Relaxed point defects in Cd2OSe (I-42d)

Each is one defect in a periodic cell, named by the atoms that it adds and removes. Nearby atoms may have rearranged, and its site needn't be the most stable one. Unless it was free, the lattice is the bulk crystal's, which may come from another functional.

One interstitial Al atom (AlCd24O12Se12, charge +3), loosely relaxed in r2SCAN:
49
Lattice="2.804 -8.4121 -5.4826 2.804 8.4121 -5.4826 8.4121 -2.804 5.4826" pbc="T T T"
O 5.19 -3.134 -8.634
Cd 4.516 1.54 -7.138
Cd 4.345 -3.678 -6.591
Cd 7.204 -1.393 -6.466
Se 5.765 -5.553 -5.532
O 2.781 -2.784 -5.423
O 8.485 -2.769 -5.425
Se 5.478 0.071 -5.283
Cd 3.946 -6.932 -4.295
Cd 12.944 -4.014 -4.177
Cd 7.436 -4.15 -4.058
Cd 7.479 1.434 -4.128
Cd 4.205 4.126 -4.064
Cd 3.728 -1.485 -3.955
Cd 9.582 -1.419 -4.041
Se 5.551 -8.476 -2.861
O 2.908 -5.603 -2.858
Se 5.653 -2.756 -2.759
O 8.444 -0.025 -2.791
O 8.422 5.556 -2.78
O 8.392 -5.596 -2.714
O 2.755 -0.029 -2.653
Se 11.194 -2.884 -2.625
Se 5.752 2.723 -2.613
Cd 9.926 0.987 -1.594
Cd 6.963 -6.705 -1.456
Cd 4.306 -4.592 -1.47
Cd 6.919 4.722 -1.452
Cd 7.009 -0.953 -1.411
Cd 4.202 0.971 -1.376
Cd 9.72 -4.657 -1.255
Cd 1.365 -1.113 -1.323
Se 8.412 -8.453 -0.068
O 5.629 -5.647 -0.072
Se 2.878 -2.859 -0.097
Se 8.387 2.717 -0.053
Se 8.349 -2.767 -0.035
O 5.597 -0.026 -0.001
O 10.772 0.322 0.438
Cd 10.163 -7.077 1.319
Cd 6.622 -4.244 1.302
Cd 4.607 -1.481 1.307
Cd 6.45 1.408 1.37
Al 9.757 1.408 1.385
Cd 10.047 -1.596 1.476
Se 8.437 -5.605 2.662
Se 8.366 0.169 2.855
Cd 6.937 -1.857 4.097
O 8.422 -2.744 5.42
